Fr2VOF5 (I4mm)

The starting structure is a guess, made by putting other elements into another crystal's structure, with its cell estimated from like compounds, by learned potentials and a fit to DFT's volumes.

We optimised the atoms and lattice with plane-wave HSE06 in our DFT code, keeping the symmetry. We then ran the hybrid HISS+SOC (our DFT code) on the result. For comparison we relaxed it with r2SCAN (our DFT code) and the machine-learned potential PET-MAD-S 1.6.

Computing times, on virtual CPUs of a shared AMD EPYC server
Method | k-points | One run
HSE06 (our DFT code) | 5×5×5 | 64 s on 4 CPUs
HSE06 (VASP) | 3×3×3 | not given
r2SCAN (our DFT code) | 5×5×5 | 48 s on 1 CPU
r2SCAN+rVV10 (our DFT code) | 5×5×5 | 46 s on 2 CPUs
HISS+SOC (our DFT code) | 3×3×3 | 6 min on 4 CPUs
PET-MAD-S 1.6 | n/a | under 1 s on 1 CPU
One run is the wall time to compute the 9-atom cell from scratch, at fixed geometry with those k-points, plus any analysis of its bands, orbitals and charges, which differs between methods. Semilocal runs correct the energies, forces and stresses of HSE06 (VASP) and HISS+SOC (our DFT code) for a coarse k-mesh, and a single run's time leaves them out.

HISS is a doubly range-separated hybrid on PBE, with exact exchange only at middle range.

data_Fr2VOF5
_symmetry_space_group_name_H-M 'I4mm'
_symmetry_Int_Tables_number 107
_cell_length_a 6.512
_cell_length_b 6.512
_cell_length_c 9.51
_cell_angle_alpha 90
_cell_angle_beta 90
_cell_angle_gamma 90
loop_
_atom_site_label
_atom_site_fract_x
_atom_site_fract_y
_atom_site_fract_z
O1 0 0 0.0733
F1 0 0 0.4486
F2 0.198 0.198 0.2594
V1 0 0 0.2406
Fr1 0 0.5 0.4997

V has 5 F at 1.83 to 1.98 and 1 O at 1.59 Å.

Band gap (eV): HSE06 gives 4.93, r2SCAN gives 3.25, HISS+SOC gives 5.64
Formation energy (eV/atom): HSE06 gives −2.903, r2SCAN gives −3.044
Volume per atom (Å³): HSE06 gives 22.41, r2SCAN gives 21.48, PET-MAD-S 1.6 gives 20.42
Bulk modulus (GPa): PET-MAD-S 1.6 gives 27
Shear modulus (GPa): PET-MAD-S 1.6 gives 8
Debye temperature from elasticity (K): PET-MAD-S 1.6 gives 152
Highest TO phonon at Γ (cm⁻¹): PET-MAD-S 1.6 gives 961

In HSE06 the gap is direct.

At 0 K, PBEsol in our DFT code finds no imaginary vibration at the zone centre.